Relaxed structures from a DFT study of a free-standing 1.12 nm thick (111) film of RuAl (Pm-3m); 13 atomic layers, both faces Al-terminated, with 6.5 Cl atoms/nm² adsorbed in an ordered layer on the top face

They can include metastable forms, forms that only their symmetry keeps from distorting, and reference structures, such as a clean host or a free molecule. Many lattices were held, and may come from another functional.

A film (7 Al, 1 Cl and 6 Ru atoms), relaxed in PBEsol:
14
Lattice="4.2186 0 0 2.1093 3.6534 0 0 0 25.3" pbc="T T F"
Al 0.001 0.002 7.625
Ru 2.11 1.22 8.342
Al 4.219 2.437 9.197
Ru 4.217 0.001 10.097
Al 2.107 1.219 10.917
Ru 4.215 2.436 11.756
Al 4.214 0 12.656
Ru 2.104 1.218 13.498
Al 4.212 2.435 14.335
Ru 6.32 3.653 15.225
Al 2.098 1.218 16.048
Ru 4.206 2.436 16.863
Al 4.197 0.002 17.732
Cl 2.177 3.639 19.833

A film (7 Al, 1 Cl and 6 Ru atoms), relaxed in PBEsol:
14
Lattice="4.2186 0 0 2.1093 3.6534 0 0 0 25.3" pbc="T T F"
Al 2.15 3.62 7.621
Ru 2.152 1.185 8.354
Al 4.263 2.4 9.206
Ru 2.158 3.616 10.097
Al 2.16 1.177 10.926
Ru 4.274 2.391 11.768
Al 2.169 3.608 12.656
Ru 2.173 1.167 13.498
Al 4.286 2.38 14.356
Ru 2.18 3.588 15.214
Al 2.184 1.15 16.061
Ru 4.295 2.422 16.987
Al 2.188 3.58 17.691
Cl 4.317 1.507 19.293

A film (7 Al, 1 Cl and 6 Ru atoms), relaxed in PBEsol:
14
Lattice="4.2186 0 0 2.1093 3.6534 0 0 0 25.3" pbc="T T F"
Al 6.276 3.626 7.617
Ru 2.055 1.188 8.349
Al 4.164 2.406 9.201
Ru 6.273 3.624 10.092
Al 2.055 1.188 10.922
Ru 4.165 2.407 11.763
Al 6.272 3.623 12.649
Ru 2.055 1.188 13.492
Al 4.167 2.408 14.348
Ru 6.282 3.629 15.206
Al 2.063 1.193 16.054
Ru 4.125 2.384 16.98
Al 6.284 3.63 17.684
Cl 4.914 2.839 19.287

A film (7 Al, 1 Cl and 6 Ru atoms), relaxed in r2SCAN:
14
Lattice="4.2186 0 0 2.1093 3.6534 0 0 0 25.3" pbc="T T F"
Al 6.276 3.625 7.626
Ru 2.055 1.189 8.286
Al 4.164 2.406 9.203
Ru 6.271 3.622 10.073
Al 2.054 1.188 10.902
Ru 4.162 2.405 11.754
Al 6.269 3.621 12.648
Ru 2.051 1.186 13.492
Al 4.158 2.403 14.353
Ru 6.273 3.624 15.221
Al 2.057 1.19 16.04
Ru 4.123 2.382 17.013
Al 6.271 3.622 17.689
Cl 4.968 2.87 19.345
